Relaxed surfaces of Sc6MnBi2 (P-62m)

Miller indices refer to the conventional cell with roughly a = 7.6 Å, c = 4.0 Å. A slab's termination, or an adsorbate's site, needn't be the most stable one. Unless it was free, the lattice is the bulk crystal's, which may come from another functional.

A (10-10) slab (4 Bi, 2 Mn and 12 Sc atoms), relaxed in PBEsol:
18
Lattice="3.9335 0 0 0 7.6453 0 0 0 26.6026" pbc="T T F"
Sc 0 6.032 7.714
Bi 1.967 3.802 7.752
Sc 1.967 0.91 8.421
Mn 0 0.003 9.929
Sc 0 2.999 9.974
Sc 1.967 5.907 10.011
Sc 1.967 0.893 11.45
Bi 1.967 3.837 12.219
Sc 0 6.198 12.53
Sc 0 2.376 14.073
Bi 1.967 0.014 14.384
Sc 1.967 4.715 15.153
Sc 1.967 2.085 16.592
Sc 0 6.821 16.629
Mn 0 3.826 16.674
Sc 1.967 4.732 18.181
Sc 0 2.21 18.889
Bi 1.967 7.625 18.851

A (11-20) slab (6 Bi, 3 Mn and 18 Sc atoms), relaxed in PBEsol with the first 9 atoms held:
27
Lattice="3.9335 0 0 0 13.242 0 0 0 25.1525" pbc="T T F"
Sc 1.967 1.505 11.273
Sc 1.967 11.737 11.273
Mn 0 0 12.142
Bi 1.967 4.414 12.142
Bi 1.967 8.828 12.142
Sc 0 6.621 13.03
Sc 0 2.541 13.609
Sc 0 10.701 13.609
Sc 1.967 0 13.88
Sc 1.967 5.116 7.444
Sc 1.967 8.126 7.444
Bi 1.967 2.206 8.286
Bi 1.967 11.036 8.286
Mn 0 6.621 8.546
Sc 0 0 9.21
Sc 0 4.073 9.782
Sc 0 9.169 9.782
Sc 1.967 6.621 10.113
Sc 1.967 5.114 15.105
Sc 1.967 8.128 15.105
Mn 0 6.621 16.031
Bi 1.967 2.176 16.091
Bi 1.967 11.066 16.091
Sc 0 0 16.302
Sc 0 4.156 17.214
Sc 0 9.086 17.214
Sc 1.967 6.621 17.747

A (21-30) slab (10 Bi, 5 Mn and 30 Sc atoms), relaxed in PBEsol with the first 18 atoms held:
45
Lattice="3.9335 0 0 0 20.2275 0 0 0 27.9686" pbc="T T F"
Bi 1.967 2.89 11.925
Sc 0 9.996 12.051
Sc 1.967 15.762 12.455
Sc 1.967 7.553 12.797
Bi 1.967 18.783 12.759
Sc 0 5.006 13.011
Sc 1.967 12.806 13.024
Sc 0 0.89 13.214
Mn 0 14.448 13.593
Bi 1.967 10.114 14.427
Sc 0 17.22 14.553
Sc 1.967 2.759 14.957
Bi 1.967 5.779 15.261
Sc 1.967 14.777 15.3
Sc 0 12.23 15.514
Sc 1.967 20.03 15.526
Sc 0 8.114 15.717
Mn 0 1.445 16.095
Sc 1.967 1.231 7.434
Bi 1.967 4.234 7.729
Sc 1.967 18.53 8.02
Sc 0 6.378 8.413
Mn 0 20.218 8.801
Bi 1.967 15.861 9.397
Sc 0 2.72 9.538
Sc 1.967 8.593 9.901
Bi 1.967 11.572 10.234
Sc 1.967 0.316 10.345
Sc 1.967 5.56 10.54
Sc 0 17.98 10.517
Sc 0 13.894 10.722
Mn 0 7.245 11.049
Sc 0 4.267 17.08
Bi 1.967 17.325 17.056
Sc 1.967 9.98 17.476
Sc 0 15.229 17.677
Sc 0 19.495 17.742
Sc 1.967 1.8 17.844
Bi 1.967 13.051 17.879
Sc 1.967 7.04 18.025
Mn 0 8.683 18.686
Bi 1.967 4.304 19.444
Sc 0 11.325 19.371
Sc 0 6.395 20.245
Sc 1.967 9.001 20.354

A (11-21) slab (8 Bi, 4 Mn and 24 Sc atoms), relaxed in PBEsol with the first 18 atoms held:
36
Lattice="8.5978 0 0 -1.5995 8.4477 0 0 0 24.619" pbc="T T F"
Sc 3.526 4.256 10.191
Mn 5.199 6.275 10.316
Sc 1.304 1.575 10.953
Sc 6.925 0.341 11.063
Sc -0.954 6.868 11.063
Sc 6.503 3.867 11.368
Sc 2.59 7.109 11.368
Bi 4.299 1.73 11.686
Bi 0.9 4.546 11.686
Sc 5.326 6.429 12.933
Mn 0 0 13.057
Sc 3.104 3.747 13.694
Sc 2.445 0.592 13.804
Sc 0.127 2.513 13.804
Sc 5.989 0.834 14.109
Sc -0.295 6.04 14.109
Bi 6.099 3.902 14.428
Bi 2.699 6.718 14.428
Sc 1.92 2.318 7.534
Mn 3.133 3.782 7.91
Sc 5.815 4.683 8.341
Sc 3.52 6.585 8.341
Sc 6.464 7.802 8.449
Bi 7.696 2.361 8.69
Bi 0.888 8.001 8.69
Sc 4.73 1.671 8.769
Sc 0.762 4.959 8.769
Sc 0.09 0.109 15.706
Mn 1.85 2.233 15.669
Sc 5.048 6.094 16.251
Sc 4.2 2.7 16.5
Sc 1.871 4.628 16.5
Sc 7.889 3.006 16.733
Sc 1.486 8.31 16.733
Bi 6.071 0.5 17.283
Bi -0.638 6.058 17.283
